Relaxed structures: F-43m BAs(111)B on P63/mmc WSe2(0001)

4 cells of BAs(111)B on 4 of WSe2(0001), with [01-1] along [11-20]; the film is strained by −2.4% and −2.4% in the plane and +0.6% along its normal. The learned potential PET-MAD placed the film on the substrate, for up to three pairs of terminations. DFT then relaxed up to 6 Å on each side of the interface, with the rest of the substrate held and the rest of the film rigid, and the same atoms of each slab alone.

The interface (32 As, 32 B, 32 Se and 16 W atoms), relaxed in r2SCAN+rVV10:
112
Lattice="6.5986 0 0 -3.2993 5.7146 0 0 0 61.44" pbc="T T F"
Se 1.656 0.946 6.709
Se 4.955 0.946 6.709
Se 0.006 3.803 6.709
Se 3.306 3.803 6.709
W 0.004 1.898 8.372
W 3.303 1.898 8.372
W -1.646 4.755 8.372
W 1.653 4.755 8.372
Se 1.653 0.945 10.033
Se 4.953 0.945 10.033
Se 0.004 3.803 10.033
Se 3.303 3.803 10.033
Se 0 1.905 13.349
Se 3.299 1.905 13.349
Se -1.65 4.762 13.349
Se 1.65 4.762 13.349
W 1.65 0.952 15.015
W 4.949 0.952 15.015
W 0 3.81 15.015
W 3.299 3.81 15.015
Se 0 1.905 16.681
Se 3.299 1.905 16.681
Se -1.65 4.762 16.681
Se 1.65 4.762 16.681
Se 1.65 0.952 19.89
Se 4.949 0.952 19.89
Se 0 3.81 19.89
Se 3.299 3.81 19.89
W 0 1.905 21.557
W 3.299 1.905 21.557
W -1.65 4.762 21.557
W 1.65 4.762 21.557
Se 1.65 0.952 23.223
Se 4.949 0.952 23.223
Se 0 3.81 23.223
Se 3.299 3.81 23.223
Se -1.62 2.844 26.423
Se 1.67 2.844 26.422
Se -3.274 5.709 26.422
Se 0.025 5.704 26.412
W 0.026 1.894 28.095
W 3.325 1.891 28.076
W -1.622 4.753 28.077
W 1.673 4.753 28.076
Se -1.634 2.852 29.747
Se 1.685 2.852 29.746
Se -3.274 5.693 29.746
Se 0.025 5.704 29.735
As 1.642 0.965 32.881
As 5.013 0.96 32.885
As 0.032 3.762 32.885
B 0.012 1.905 33.899
B 3.33 1.014 34.17
B -0.855 5.193 34.17
B 0.919 5.192 34.165
As 0.024 1.899 35.962
As 3.326 1.85 36.051
As -1.581 4.779 36.051
As 1.636 4.778 36.051
B 0.028 0.003 36.708
B -1.614 2.845 36.71
B 1.668 2.844 36.708
B 0.029 5.706 36.874
As -1.623 2.851 38.822
As 1.676 2.851 38.822
As -3.273 5.708 38.822
As 0.026 5.708 38.822
B 1.676 0.946 39.533
B 4.975 0.946 39.533
B 0.026 3.803 39.533
B 3.325 3.803 39.533
As 1.676 0.946 41.599
As 4.975 0.946 41.599
As 0.026 3.803 41.599
As 3.325 3.803 41.599
B 0.026 1.899 42.31
B 3.325 1.899 42.31
B -1.624 4.756 42.31
B 1.676 4.756 42.31
As 0.026 1.899 44.377
As 3.325 1.899 44.377
As -1.623 4.756 44.377
As 1.676 4.756 44.377
B -1.624 2.851 45.087
B 1.676 2.851 45.087
B -3.273 5.708 45.087
B 0.026 5.708 45.087
As -1.623 2.851 47.154
As 1.676 2.851 47.154
As -3.273 5.708 47.154
As 0.026 5.708 47.154
B 1.676 0.946 47.864
B 4.975 0.946 47.864
B 0.026 3.803 47.864
B 3.325 3.803 47.864
As 1.673 0.949 49.89
As 4.975 0.926 49.939
As 0.049 3.821 49.939
As 3.302 3.821 49.938
B 0.024 1.905 50.559
B 3.327 1.904 50.557
B -1.623 4.756 50.558
B 1.676 4.761 50.796
As 0.041 1.895 52.619
As 3.304 1.894 52.616
As -1.625 4.785 52.617
B -1.626 2.857 52.951
As 1.676 4.761 53.163
B 0.174 0.086 53.511
B 3.18 0.084 53.508
B 1.674 2.687 53.509
As 1.673 0.954 54.965

The strained slab of F-43m BAs(111)B alone (32 As and 32 B atoms), relaxed in r2SCAN+rVV10:
64
Lattice="6.5986 0 0 -3.2993 5.7146 0 0 0 35.84" pbc="T T F"
As 5.019 0.949 6.835
As 1.656 0.955 6.838
As 0.042 3.759 6.832
B 0.021 1.9 7.86
B 3.341 0.999 8.138
B -0.84 5.185 8.137
B 0.926 5.185 8.129
As 0.033 1.892 9.922
As 3.334 1.843 10.019
As -1.573 4.773 10.018
As 1.645 4.772 10.016
B -1.602 2.837 10.678
B 1.676 2.836 10.677
B -3.261 5.712 10.677
B 0.039 5.699 10.844
As -1.615 2.843 12.791
As 1.685 2.843 12.791
As -3.264 5.701 12.791
As 0.035 5.701 12.791
B 1.684 0.939 13.501
B 4.984 0.939 13.501
B 0.035 3.796 13.501
B 3.334 3.796 13.501
As 1.685 0.939 15.568
As 4.984 0.939 15.568
As 0.035 3.796 15.568
As 3.334 3.796 15.568
B 0.035 1.891 16.278
B 3.334 1.891 16.278
B -1.615 4.748 16.278
B 1.684 4.748 16.278
As 0.035 1.891 18.345
As 3.334 1.891 18.345
As -1.615 4.748 18.345
As 1.685 4.748 18.345
B -1.615 2.844 19.055
B 1.684 2.844 19.055
B -3.265 5.701 19.055
B 0.035 5.701 19.055
As -1.615 2.843 21.122
As 1.685 2.843 21.122
As -3.264 5.701 21.122
As 0.035 5.701 21.122
B 1.684 0.939 21.833
B 4.984 0.939 21.833
B 0.035 3.796 21.833
B 3.334 3.796 21.833
As 1.682 0.942 23.858
As 4.984 0.918 23.907
As 0.058 3.813 23.907
As 3.31 3.813 23.906
B 0.033 1.897 24.528
B 3.335 1.896 24.526
B -1.615 4.749 24.526
B 1.685 4.754 24.765
As 0.05 1.888 26.587
As 3.312 1.886 26.584
As -1.616 4.777 26.585
B -1.617 2.849 26.919
As 1.685 4.753 27.131
B 0.183 0.078 27.479
B 3.188 0.077 27.476
B 1.683 2.68 27.477
As 1.681 0.947 28.933

The interface (32 As, 32 B, 32 Se and 16 W atoms), relaxed in r2SCAN+rVV10:
112
Lattice="6.5986 0 0 -3.2993 5.7146 0 0 0 60.48" pbc="T T F"
Se 1.656 0.946 7.4
Se 4.955 0.946 7.4
Se 0.006 3.803 7.4
Se 3.306 3.803 7.4
W 0.004 1.898 9.064
W 3.303 1.898 9.064
W -1.646 4.755 9.064
W 1.653 4.755 9.064
Se 1.653 0.945 10.724
Se 4.953 0.945 10.724
Se 0.004 3.803 10.724
Se 3.303 3.803 10.724
Se 0 1.905 14.04
Se 3.299 1.905 14.04
Se -1.65 4.762 14.04
Se 1.65 4.762 14.04
W 1.65 0.952 15.706
W 4.949 0.952 15.706
W 0 3.81 15.706
W 3.299 3.81 15.706
Se 0 1.905 17.373
Se 3.299 1.905 17.373
Se -1.65 4.762 17.373
Se 1.65 4.762 17.373
Se 1.65 0.952 20.582
Se 4.949 0.952 20.582
Se 0 3.81 20.582
Se 3.299 3.81 20.582
W 0 1.905 22.248
W 3.299 1.905 22.248
W -1.65 4.762 22.248
W 1.65 4.762 22.248
Se 1.65 0.952 23.914
Se 4.949 0.952 23.914
Se 0 3.81 23.914
Se 3.299 3.81 23.914
Se 3.308 1.885 27.057
Se 0.009 1.862 27.283
Se -1.662 4.754 27.284
Se 1.679 4.753 27.283
W 1.837 1.035 28.904
W 4.78 1.035 28.905
W 3.308 3.584 28.904
W 0.008 3.791 28.878
Se 0.01 1.799 30.607
Se -1.713 4.784 30.611
Se 1.732 4.784 30.607
Se 3.309 1.885 30.782
B 0.011 3.788 31.288
As 1.654 0.92 33.359
As 4.977 0.918 33.358
As 0.014 3.784 33.39
As 3.315 3.796 33.36
B 1.684 2.82 34.055
B 4.946 2.818 34.054
B -3.282 5.687 34.085
B 0.017 5.71 34.055
As -1.632 2.833 36.132
As 1.659 2.834 36.132
As -3.284 5.688 36.146
As 0.014 5.685 36.132
B 0.015 1.878 36.844
B 3.314 1.879 36.824
B -1.634 4.735 36.844
B 1.665 4.736 36.844
As 0.014 1.88 38.903
As 3.313 1.88 38.903
As -1.636 4.737 38.903
As 1.663 4.737 38.903
B 1.664 0.927 39.613
B 4.963 0.927 39.613
B 0.014 3.785 39.613
B 3.313 3.785 39.613
As 1.664 0.927 41.68
As 4.963 0.927 41.68
As 0.014 3.784 41.68
As 3.313 3.784 41.68
B 1.664 2.832 42.39
B 4.963 2.832 42.39
B 0.014 5.689 42.39
B 3.313 5.689 42.39
As 1.663 2.832 44.457
As 4.963 2.832 44.457
As 0.014 5.689 44.457
As 3.313 5.689 44.457
B 0.014 1.88 45.167
B 3.313 1.88 45.167
B -1.636 4.737 45.167
B 1.664 4.737 45.167
As 0.014 1.88 47.234
As 3.313 1.88 47.234
As -1.636 4.737 47.234
As 1.663 4.737 47.234
B 1.664 0.927 47.945
B 4.963 0.927 47.945
B 0.014 3.785 47.945
B 3.313 3.785 47.945
As 1.67 0.932 49.995
As 4.962 0.933 49.994
As 0.016 3.788 50.019
As 3.317 3.783 49.995
B 1.675 2.829 50.72
B 4.957 2.829 50.72
B -3.282 5.692 50.664
B 0.017 5.702 50.72
As -3.282 5.693 52.812
As 3.314 0.137 52.858
As 1.802 2.761 52.86
As 4.827 2.751 52.857
B 0.017 1.953 53.032
B -1.573 4.703 53.031
B 1.605 4.71 53.029

The strained slab of F-43m BAs(111)B alone (32 As and 32 B atoms), relaxed in r2SCAN+rVV10:
64
Lattice="6.5986 0 0 -3.2993 5.7146 0 0 0 33.6" pbc="T T F"
B 0.016 5.685 6.582
As 3.315 3.78 7.046
As 1.679 0.915 7.335
As 4.952 0.915 7.334
As 0.016 3.795 7.335
B 1.75 2.876 7.981
B 4.881 2.876 7.98
B 3.315 5.588 7.98
B 0.016 5.685 8.317
As 1.667 2.828 10.083
As 4.962 2.829 10.083
As 3.314 5.681 10.082
As 0.015 5.684 10.264
B 0.015 1.874 10.805
B 3.314 1.9 10.84
B -1.657 4.719 10.841
B 1.688 4.719 10.841
As 0.015 1.874 12.899
As 3.314 1.874 12.899
As -1.635 4.731 12.899
As 1.664 4.731 12.899
B 1.665 0.922 13.609
B 4.964 0.922 13.609
B 0.015 3.779 13.609
B 3.314 3.779 13.609
As 1.664 0.922 15.676
As 4.964 0.922 15.676
As 0.015 3.779 15.676
As 3.314 3.779 15.676
B 1.665 2.827 16.386
B 4.964 2.827 16.386
B 0.015 5.684 16.386
B 3.314 5.684 16.386
As 1.665 2.827 18.453
As 4.964 2.827 18.453
As 0.015 5.684 18.453
As 3.314 5.684 18.453
B 0.015 1.874 19.163
B 3.314 1.874 19.163
B -1.635 4.732 19.163
B 1.665 4.732 19.163
As 0.015 1.874 21.23
As 3.314 1.874 21.23
As -1.635 4.731 21.23
As 1.664 4.731 21.23
B 1.665 0.922 21.941
B 4.964 0.922 21.941
B 0.015 3.779 21.941
B 3.314 3.779 21.941
As 1.671 0.927 23.991
As 4.963 0.927 23.99
As 0.017 3.783 24.015
As 3.318 3.778 23.991
B 1.676 2.824 24.715
B 4.958 2.824 24.716
B -3.281 5.687 24.66
B 0.018 5.697 24.716
As -3.281 5.688 26.808
As 3.316 0.132 26.854
As 4.828 2.746 26.853
As 1.803 2.756 26.856
B 0.018 1.947 27.027
B -1.572 4.697 27.027
B 1.606 4.705 27.025
